Relaxed point defects in ZnBeS2 (I-42d)

Each is one defect in a periodic cell, named by the atoms that it adds and removes. Nearby atoms may have rearranged, and its site needn't be the most stable one. Unless it was free, the lattice is the bulk crystal's, which may come from another functional.

One Zn vacancy (Be16S32Zn15, net moment 1.9 μB), relaxed in r2SCAN:
63
Lattice="-10.3038 0 0 0 -10.3038 0 15.4557 15.4557 10.1271" pbc="T T T"
Be -2.559 -7.733 0.012
Zn -5.152 -5.152 0
Zn 0 -5.152 0.002
Be -7.745 -2.571 0.012
S -1.479 -1.289 1.227
S 1.479 1.289 1.227
S -6.611 -6.443 1.271
S -1.461 -6.434 1.277
S -3.693 -3.861 1.271
S 1.461 -3.87 1.277
S -6.607 -1.294 1.268
S -3.697 1.294 1.268
Be 2.568 -5.158 2.536
Be -2.568 -5.146 2.536
Zn -5.154 -2.574 2.54
Zn -0.016 -2.532 2.479
Be -2.556 -0.008 2.495
Be 2.556 0.008 2.495
Zn 0.016 2.532 2.479
Zn -5.15 2.574 2.54
S -1.279 -4.022 3.792
S 3.861 -4.044 3.802
S -3.856 -1.114 3.798
S 1.286 -1.112 3.787
S -1.286 1.112 3.787
S 3.856 1.114 3.798
S -3.861 4.044 3.802
S 1.279 4.022 3.792
Zn 2.569 -2.573 5.057
Be 0 0 5.051
Be 5.152 0 5.064
Zn -2.569 2.573 5.057
Zn 2.579 2.583 5.07
Be 0 5.152 5.064
Be 5.152 5.152 5.076
Zn 7.725 7.721 5.07
S 1.108 1.291 6.325
S 6.266 1.296 6.329
S 4.04 3.866 6.34
S 9.174 3.873 6.335
S 1.13 6.43 6.335
S 6.264 6.438 6.34
S 4.038 9.008 6.329
S 9.196 9.013 6.325
Be 5.16 2.596 7.632
Be 10.298 2.584 7.591
Zn 7.684 5.136 7.648
Zn 2.62 5.168 7.648
Be 5.144 7.708 7.632
Be 10.309 7.72 7.591
Zn 2.578 10.306 7.587
Zn 7.726 10.302 7.587
S 6.441 3.673 8.9
S 11.586 3.691 8.85
S 3.862 6.631 8.9
S 9.022 6.613 8.85
S 6.446 8.849 8.859
S 11.595 8.845 8.856
S 3.858 11.759 8.859
S 9.013 11.763 8.856
Zn 10.304 5.152 10.125
Be 7.723 7.711 10.115
Be 12.885 12.897 10.115
